Relaxed structures from a DFT study of the etch step (*Si)GeHF2 + HCl(g) → *SiH + GeHClF2(g) (HCl breaking the last Ge-Si back bond) on Si(111), with one H on each top Si atom

They can include metastable forms, forms that only their symmetry keeps from distorting, and reference structures, such as a clean host or a free molecule. Many lattices were held, and may come from another functional. Learned potentials proposed many of the starting structures, and made any amorphous part.

A slab (2 F, 1 Ge, 18 H and 54 Si atoms), relaxed in r2SCAN+rVV10 with the first 27 atoms held:
75
Lattice="11.531 0 0 -5.7655 9.9861 0 0 0 25" pbc="T T F"
H 1.922 1.11 6
H 5.765 1.11 6
H 9.609 1.11 6
H 0 4.438 6
H 3.844 4.438 6
H 7.687 4.438 6
H -1.922 7.767 6
H 1.922 7.767 6
H 5.766 7.767 6
Si 1.922 1.11 7.496
Si 5.765 1.11 7.496
Si 9.609 1.11 7.496
Si 0 4.438 7.496
Si 3.844 4.438 7.496
Si 7.687 4.438 7.496
Si -1.922 7.767 7.496
Si 1.922 7.767 7.496
Si 5.766 7.767 7.496
Si 0 0 8.28
Si 3.844 0 8.28
Si 7.687 0 8.28
Si -1.922 3.329 8.28
Si 1.922 3.329 8.28
Si 5.766 3.329 8.28
Si -3.844 6.657 8.28
Si 0 6.657 8.28
Si 3.844 6.657 8.28
Si 0.002 0.001 10.628
Si 7.689 0.001 10.628
Si -1.92 3.327 10.629
Si 1.923 3.325 10.63
Si 5.769 3.324 10.629
Si -3.837 6.659 10.624
Si -0.001 6.657 10.625
Si 3.846 6.659 10.628
Si -1.92 9.983 10.627
Si 0.002 2.218 11.421
Si 3.846 2.214 11.416
Si 7.691 2.218 11.421
Si -1.918 5.546 11.412
Si 1.922 5.547 11.405
Si 5.773 5.548 11.401
Si -3.842 8.876 11.412
Si 0.003 8.874 11.412
Si 3.846 8.878 11.414
Si 5.794 5.559 13.747
Si 0.006 2.217 13.773
Si 3.849 2.199 13.77
Si 7.689 2.218 13.773
Si -1.915 5.548 13.761
Si 1.909 5.556 13.755
Si -3.836 8.881 13.761
Si -0.001 8.879 13.76
Si 3.847 8.881 13.764
Si 3.855 4.447 14.446
Si 1.922 1.105 14.544
Si 5.775 1.103 14.543
Si 9.613 1.111 14.534
Si 0.002 4.435 14.536
Si 7.7 4.437 14.533
Si -1.918 7.765 14.524
Si 1.925 7.772 14.522
Si 5.772 7.773 14.521
H 1.925 1.081 16.035
H 5.77 1.077 16.034
H 9.615 1.104 16.028
H 0.007 4.451 16.029
H 7.699 4.456 16.025
H -1.918 7.766 16.019
H 1.926 7.76 16.017
H 5.77 7.758 16.016
Ge 3.898 4.401 16.819
F 2.563 3.406 17.346
F 5.291 3.458 17.291
H 3.897 5.615 17.751

A slab (2 F, 1 Ge, 18 H and 54 Si atoms), relaxed in r2SCAN+rVV10 with the first 27 atoms held:
75
Lattice="11.531 0 0 -5.7655 9.9861 0 0 0 25" pbc="T T F"
H 1.922 1.11 6
H 5.765 1.11 6
H 9.609 1.11 6
H 0 4.438 6
H 3.844 4.438 6
H 7.687 4.438 6
H -1.922 7.767 6
H 1.922 7.767 6
H 5.766 7.767 6
Si 1.922 1.11 7.496
Si 5.765 1.11 7.496
Si 9.609 1.11 7.496
Si 0 4.438 7.496
Si 3.844 4.438 7.496
Si 7.687 4.438 7.496
Si -1.922 7.767 7.496
Si 1.922 7.767 7.496
Si 5.766 7.767 7.496
Si 0 0 8.28
Si 3.844 0 8.28
Si 7.687 0 8.28
Si -1.922 3.329 8.28
Si 1.922 3.329 8.28
Si 5.766 3.329 8.28
Si -3.844 6.657 8.28
Si 0 6.657 8.28
Si 3.844 6.657 8.28
Si 11.529 0 10.629
Si -1.92 3.328 10.628
Si 1.918 3.329 10.629
Si 5.767 3.327 10.628
Si -3.842 6.66 10.625
Si -0.003 6.659 10.627
Si 3.841 6.659 10.63
Si -1.924 9.983 10.625
Si 1.923 9.985 10.628
Si 0 2.218 11.42
Si 3.843 2.215 11.404
Si 7.69 2.217 11.413
Si -1.923 5.547 11.411
Si 1.918 5.55 11.417
Si 5.768 5.55 11.405
Si -3.846 8.877 11.414
Si -0.001 8.877 11.412
Si 3.844 8.876 11.42
Si -0.002 2.221 13.773
Si 3.839 2.196 13.752
Si 7.69 2.216 13.763
Si -1.921 5.549 13.759
Si 1.9 5.558 13.771
Si 5.78 5.56 13.754
Si -3.847 8.877 13.763
Si -0.002 8.871 13.76
Si 3.84 8.875 13.773
Si 3.846 4.433 14.449
Si 1.916 1.106 14.536
Si 5.769 1.104 14.52
Si 9.61 1.107 14.533
Si -0.011 4.436 14.544
Si 7.691 4.436 14.521
Si -1.925 7.767 14.524
Si 1.919 7.774 14.545
Si 5.765 7.772 14.537
H 1.933 1.101 16.029
H 5.759 1.112 16.016
H 9.604 1.111 16.027
H 7.68 4.441 16.016
H -0.033 4.45 16.034
H -1.922 7.765 16.018
H 1.898 7.783 16.035
H 5.777 7.76 16.03
Ge 3.797 4.452 16.822
F 2.271 3.764 17.32
F 3.654 6.116 17.331
H 4.846 3.829 17.748

A slab (2 F, 1 Ge, 18 H and 54 Si atoms), relaxed in r2SCAN+rVV10 with the first 27 atoms held:
75
Lattice="11.531 0 0 -5.7655 9.9861 0 0 0 25" pbc="T T F"
H 1.922 1.11 6
H 5.765 1.11 6
H 9.609 1.11 6
H 0 4.438 6
H 3.844 4.438 6
H 7.687 4.438 6
H -1.922 7.767 6
H 1.922 7.767 6
H 5.766 7.767 6
Si 1.922 1.11 7.496
Si 5.765 1.11 7.496
Si 9.609 1.11 7.496
Si 0 4.438 7.496
Si 3.844 4.438 7.496
Si 7.687 4.438 7.496
Si -1.922 7.767 7.496
Si 1.922 7.767 7.496
Si 5.766 7.767 7.496
Si 0 0 8.28
Si 3.844 0 8.28
Si 7.687 0 8.28
Si -1.922 3.329 8.28
Si 1.922 3.329 8.28
Si 5.766 3.329 8.28
Si -3.844 6.657 8.28
Si 0 6.657 8.28
Si 3.844 6.657 8.28
Si 0 0.001 10.627
Si 3.843 0 10.629
Si 7.686 -0.001 10.628
Si -1.922 3.328 10.628
Si 1.921 3.328 10.63
Si 5.765 3.326 10.628
Si -3.842 6.662 10.625
Si -0.004 6.658 10.626
Si 3.84 6.659 10.628
Si 0 2.219 11.416
Si 3.843 2.217 11.42
Si 7.689 2.218 11.414
Si -1.925 5.547 11.412
Si 1.917 5.549 11.412
Si 5.768 5.549 11.4
Si -3.844 8.879 11.417
Si 0 8.876 11.415
Si 3.844 8.878 11.413
Si 5.779 5.561 13.746
Si -0.001 2.221 13.765
Si 3.846 2.205 13.775
Si 7.686 2.216 13.763
Si -1.924 5.55 13.76
Si 1.896 5.559 13.764
Si -3.84 8.884 13.768
Si -0.003 8.879 13.764
Si 3.841 8.881 13.762
Si 1.916 1.114 14.543
Si 5.773 1.106 14.541
Si 9.61 1.112 14.528
Si -0.013 4.434 14.539
Si 3.842 4.45 14.461
Si 7.687 4.436 14.521
Si -1.922 7.767 14.529
Si 1.921 7.774 14.531
Si 5.765 7.776 14.522
H 1.916 1.115 16.036
H 5.784 1.096 16.031
H 9.609 1.109 16.023
H -0.031 4.436 16.028
H 7.669 4.441 16.016
H -1.92 7.763 16.023
H 1.928 7.768 16.025
H 5.76 7.761 16.017
Ge 3.85 4.489 16.845
F 4.163 2.872 17.421
F 2.225 4.781 17.411
H 4.742 5.402 17.692

A slab (2 F, 1 Ge, 18 H and 54 Si atoms), relaxed in r2SCAN+rVV10 with the first 27 atoms held:
75
Lattice="11.531 0 0 -5.7655 9.9861 0 0 0 27.5" pbc="T T F"
H 1.922 1.11 6
H 5.765 1.11 6
H 9.609 1.11 6
H 0 4.438 6
H 3.844 4.438 6
H 7.687 4.438 6
H -1.922 7.767 6
H 1.922 7.767 6
H 5.766 7.767 6
Si 1.922 1.11 7.496
Si 5.765 1.11 7.496
Si 9.609 1.11 7.496
Si 0 4.438 7.496
Si 3.844 4.438 7.496
Si 7.687 4.438 7.496
Si -1.922 7.767 7.496
Si 1.922 7.767 7.496
Si 5.766 7.767 7.496
Si 0 0 8.28
Si 3.844 0 8.28
Si 7.687 0 8.28
Si -1.922 3.329 8.28
Si 1.922 3.329 8.28
Si 5.766 3.329 8.28
Si -3.844 6.657 8.28
Si 0 6.657 8.28
Si 3.844 6.657 8.28
Si -0.001 0 10.628
Si -1.919 3.327 10.628
Si 1.92 3.329 10.629
Si 5.768 3.327 10.628
Si -3.84 6.659 10.625
Si 0 6.657 10.628
Si 3.843 6.659 10.629
Si -1.922 9.982 10.625
Si 1.924 9.984 10.628
Si 0.002 2.218 11.419
Si 3.844 2.215 11.403
Si 7.691 2.217 11.413
Si -1.921 5.546 11.412
Si 1.921 5.548 11.418
Si 5.77 5.549 11.404
Si -3.844 8.876 11.412
Si 0.001 8.877 11.412
Si 3.846 8.876 11.42
Si 0.003 2.22 13.772
Si 3.845 2.194 13.752
Si 7.694 2.214 13.763
Si -1.916 5.547 13.761
Si 1.909 5.555 13.774
Si 5.787 5.558 13.752
Si -3.841 8.874 13.761
Si 0.003 8.869 13.761
Si 3.845 8.873 13.774
Si 1.92 1.104 14.535
Si 5.774 1.102 14.522
Si 9.615 1.106 14.532
Si -0.004 4.434 14.543
Si 3.856 4.43 14.453
Si 7.696 4.433 14.522
Si -1.92 7.765 14.525
Si 1.923 7.771 14.544
Si 5.77 7.769 14.536
H 1.936 1.1 16.028
H 5.765 1.109 16.018
H 9.609 1.111 16.026
H -0.025 4.446 16.034
H 7.683 4.438 16.018
H -1.919 7.764 16.019
H 1.901 7.78 16.035
H 5.783 7.758 16.028
Ge 3.827 4.445 16.827
F 2.302 3.763 17.335
F 3.692 6.113 17.329
H 4.877 3.826 17.753

A slab (1 Cl, 2 F, 1 Ge, 19 H and 54 Si atoms), relaxed in r2SCAN+rVV10 with the first 27 atoms held:
77
Lattice="11.531 0 0 -5.7655 9.9861 0 0 0 27.5" pbc="T T F"
H 1.922 1.11 6
H 5.765 1.11 6
H 9.609 1.11 6
H 0 4.438 6
H 3.844 4.438 6
H 7.687 4.438 6
H -1.922 7.767 6
H 1.922 7.767 6
H 5.766 7.767 6
Si 1.922 1.11 7.496
Si 5.765 1.11 7.496
Si 9.609 1.11 7.496
Si 0 4.438 7.496
Si 3.844 4.438 7.496
Si 7.687 4.438 7.496
Si -1.922 7.767 7.496
Si 1.922 7.767 7.496
Si 5.766 7.767 7.496
Si 0 0 8.28
Si 3.844 0 8.28
Si 7.687 0 8.28
Si -1.922 3.329 8.28
Si 1.922 3.329 8.28
Si 5.766 3.329 8.28
Si -3.844 6.657 8.28
Si 0 6.657 8.28
Si 3.844 6.657 8.28
Si -0.001 0.002 10.627
Si 7.686 0 10.626
Si -1.92 3.329 10.629
Si 1.919 3.328 10.629
Si 5.769 3.329 10.629
Si -3.839 6.661 10.626
Si 0 6.658 10.629
Si 3.843 6.659 10.63
Si -1.92 9.981 10.625
Si 0 2.219 11.421
Si 3.845 2.215 11.402
Si 7.691 2.217 11.412
Si -1.921 5.548 11.415
Si 1.922 5.547 11.418
Si 5.77 5.551 11.409
Si -3.843 8.879 11.41
Si 0.002 8.877 11.416
Si 3.843 8.878 11.41
Si 3.845 2.194 13.749
Si -0.001 2.22 13.774
Si 7.692 2.218 13.76
Si -1.919 5.55 13.765
Si 1.903 5.553 13.774
Si 5.792 5.565 13.76
Si -3.84 8.879 13.757
Si -0.001 8.868 13.767
Si 3.84 8.877 13.757
Si 3.856 4.434 14.446
Si 1.919 1.106 14.533
Si 5.775 1.103 14.522
Si 9.609 1.105 14.529
Si -0.009 4.434 14.547
Si 7.697 4.432 14.53
Si -1.926 7.766 14.532
Si 1.926 7.77 14.539
Si 5.765 7.785 14.524
H 1.94 1.098 16.026
H 5.762 1.115 16.018
H 9.604 1.095 16.023
H -0.026 4.447 16.037
H 7.686 4.426 16.024
H -1.932 7.77 16.026
H 1.923 7.771 16.032
H 5.769 7.812 16.012
Ge 3.871 4.394 16.822
F 2.288 3.922 17.376
F 3.969 6.067 17.39
H 4.863 3.65 17.72
H 5.643 6.458 18.119
Cl 6.897 6.421 18.432

A slab (1 Cl, 2 F, 1 Ge, 19 H and 54 Si atoms), relaxed in r2SCAN+rVV10 with the first 27 atoms held:
77
Lattice="11.531 0 0 -5.7655 9.9861 0 0 0 27.5" pbc="T T F"
H 1.922 1.11 6
H 5.765 1.11 6
H 9.609 1.11 6
H 0 4.438 6
H 3.844 4.438 6
H 7.687 4.438 6
H -1.922 7.767 6
H 1.922 7.767 6
H 5.766 7.767 6
Si 1.922 1.11 7.496
Si 5.765 1.11 7.496
Si 9.609 1.11 7.496
Si 0 4.438 7.496
Si 3.844 4.438 7.496
Si 7.687 4.438 7.496
Si -1.922 7.767 7.496
Si 1.922 7.767 7.496
Si 5.766 7.767 7.496
Si 0 0 8.28
Si 3.844 0 8.28
Si 7.687 0 8.28
Si -1.922 3.329 8.28
Si 1.922 3.329 8.28
Si 5.766 3.329 8.28
Si -3.844 6.657 8.28
Si 0 6.657 8.28
Si 3.844 6.657 8.28
Si 0.001 0 10.626
Si 3.845 0.001 10.63
Si 7.689 -0.001 10.627
Si -1.92 3.329 10.627
Si 1.924 3.327 10.63
Si 5.766 3.325 10.63
Si -3.841 6.656 10.627
Si 0 6.661 10.627
Si 3.845 6.657 10.628
Si 0.001 2.219 11.412
Si 3.845 2.219 11.426
Si 7.691 2.217 11.412
Si -1.918 5.547 11.411
Si 1.922 5.548 11.41
Si 5.767 5.545 11.412
Si -3.843 8.875 11.409
Si 0.002 8.879 11.416
Si 3.846 8.876 11.412
Si 0.004 2.216 13.761
Si 3.845 2.216 13.784
Si 7.691 2.215 13.761
Si -1.915 5.548 13.761
Si 5.772 5.546 13.763
Si 1.922 5.551 13.76
Si -3.841 8.873 13.756
Si 0.002 8.878 13.767
Si 3.847 8.875 13.762
Si 1.919 1.101 14.527
Si 5.773 1.108 14.536
Si 9.614 1.107 14.522
Si 0.005 4.434 14.525
Si 3.844 4.445 14.515
Si 7.697 4.434 14.516
Si -1.921 7.767 14.524
Si 1.925 7.768 14.525
Si 5.77 7.766 14.521
H 1.897 1.081 16.019
H 5.796 1.097 16.029
H 9.616 1.103 16.018
H 0.003 4.435 16.021
H 7.713 4.432 16.009
H 3.834 4.482 16.006
H -1.93 7.767 16.019
H 1.928 7.773 16.02
H 5.775 7.77 16.017
F 3.754 2.237 17.546
Cl 5.855 4.358 18.395
F 2.762 4.527 18.637
Ge 4.032 3.383 18.794
H 3.968 2.704 20.143

A slab (1 Cl, 2 F, 1 Ge, 19 H and 54 Si atoms), relaxed in r2SCAN+rVV10 with the first 27 atoms held:
77
Lattice="11.531 0 0 -5.7655 9.9861 0 0 0 27.5" pbc="T T F"
H 1.922 1.11 6
H 5.765 1.11 6
H 9.609 1.11 6
H 0 4.438 6
H 3.844 4.438 6
H 7.687 4.438 6
H -1.922 7.767 6
H 1.922 7.767 6
H 5.766 7.767 6
Si 1.922 1.11 7.496
Si 5.765 1.11 7.496
Si 9.609 1.11 7.496
Si 0 4.438 7.496
Si 3.844 4.438 7.496
Si 7.687 4.438 7.496
Si -1.922 7.767 7.496
Si 1.922 7.767 7.496
Si 5.766 7.767 7.496
Si 0 0 8.28
Si 3.844 0 8.28
Si 7.687 0 8.28
Si -1.922 3.329 8.28
Si 1.922 3.329 8.28
Si 5.766 3.329 8.28
Si -3.844 6.657 8.28
Si 0 6.657 8.28
Si 3.844 6.657 8.28
Si 7.689 0 10.629
Si -1.922 3.329 10.626
Si 1.922 3.326 10.628
Si 5.767 3.328 10.63
Si -3.844 6.658 10.629
Si -0.005 6.659 10.625
Si 3.845 6.659 10.629
Si -5.765 9.985 10.627
Si -1.921 9.982 10.627
Si -0.001 2.218 11.411
Si 3.846 2.214 11.411
Si 7.69 2.219 11.414
Si -1.924 5.546 11.417
Si 1.919 5.55 11.4
Si 5.766 5.548 11.42
Si -3.843 8.877 11.415
Si 0.002 8.876 11.414
Si 3.845 8.877 11.419
Si 1.902 5.559 13.748
Si -0.001 2.215 13.759
Si 3.847 2.19 13.763
Si 7.692 2.221 13.763
Si -1.928 5.552 13.768
Si 5.783 5.56 13.777
Si -3.842 8.873 13.765
Si 0.001 8.874 13.764
Si 3.848 8.876 13.771
Si 1.914 1.105 14.531
Si 5.782 1.103 14.531
Si 9.61 1.11 14.529
Si -0.007 4.433 14.52
Si 3.837 4.432 14.45
Si 7.693 4.432 14.544
Si -1.92 7.769 14.535
Si 1.924 7.77 14.533
Si 5.769 7.777 14.548
H 1.912 1.117 16.024
H 5.802 1.091 16.02
H 9.613 1.116 16.023
H 0.009 4.437 16.016
H 7.695 4.434 16.037
H -1.919 7.768 16.029
H 1.916 7.752 16.027
H 5.783 7.785 16.038
Ge 3.764 4.427 16.826
F 5.114 3.451 17.421
F 4.199 6.009 17.412
H 2.582 3.974 17.685
H 4.618 1.8 18.112
Cl 3.982 0.713 18.405

A slab (1 Cl, 2 F, 1 Ge, 19 H and 54 Si atoms), relaxed in r2SCAN+rVV10 with the first 27 atoms held:
77
Lattice="11.531 0 0 -5.7655 9.9861 0 0 0 27.5" pbc="T T F"
H 1.922 1.11 6
H 5.765 1.11 6
H 9.609 1.11 6
H 0 4.438 6
H 3.844 4.438 6
H 7.687 4.438 6
H -1.922 7.767 6
H 1.922 7.767 6
H 5.766 7.767 6
Si 1.922 1.11 7.496
Si 5.765 1.11 7.496
Si 9.609 1.11 7.496
Si 0 4.438 7.496
Si 3.844 4.438 7.496
Si 7.687 4.438 7.496
Si -1.922 7.767 7.496
Si 1.922 7.767 7.496
Si 5.766 7.767 7.496
Si 0 0 8.28
Si 3.844 0 8.28
Si 7.687 0 8.28
Si -1.922 3.329 8.28
Si 1.922 3.329 8.28
Si 5.766 3.329 8.28
Si -3.844 6.657 8.28
Si 0 6.657 8.28
Si 3.844 6.657 8.28
Si 0 0.001 10.627
Si 7.687 0 10.627
Si -1.921 3.329 10.628
Si 1.92 3.328 10.629
Si 5.768 3.329 10.628
Si -3.84 6.66 10.626
Si 0 6.657 10.629
Si 3.843 6.658 10.629
Si -1.92 9.982 10.625
Si 0 2.218 11.419
Si 3.845 2.215 11.402
Si 7.69 2.218 11.413
Si -1.922 5.547 11.415
Si 1.922 5.547 11.419
Si 5.77 5.551 11.409
Si -3.842 8.878 11.41
Si 0.003 8.876 11.415
Si 3.844 8.877 11.413
Si 0 2.219 13.771
Si 3.846 2.193 13.75
Si 7.693 2.218 13.763
Si -1.919 5.549 13.765
Si 1.903 5.553 13.775
Si 5.791 5.563 13.76
Si -3.839 8.877 13.758
Si 0.001 8.868 13.766
Si 3.844 8.876 13.762
Si 3.855 4.432 14.448
Si 1.919 1.105 14.533
Si 5.775 1.102 14.522
Si 9.611 1.105 14.53
Si -0.009 4.433 14.546
Si 7.697 4.433 14.532
Si -1.923 7.765 14.531
Si 1.928 7.771 14.54
Si 5.769 7.781 14.528
H 1.936 1.101 16.027
H 5.765 1.11 16.017
H 9.604 1.1 16.024
H -0.025 4.442 16.036
H 7.686 4.432 16.026
H -1.926 7.767 16.025
H 1.924 7.771 16.033
H 5.78 7.804 16.017
Ge 3.894 4.396 16.824
F 2.302 4.012 17.414
F 4.081 6.064 17.382
H 4.867 3.607 17.704
H 5.723 6.457 18.131
Cl 6.968 6.45 18.481

A free molecule (1 Cl, 2 F, 1 Ge and 1 H atoms), relaxed in r2SCAN+rVV10:
5
pbc="F F F"
Ge -0.061 -0.035 0.101
H -0.426 -0.246 1.552
F -1.309 0.807 -0.72
F 0.058 -1.539 -0.715
Cl 1.737 1.013 -0.218
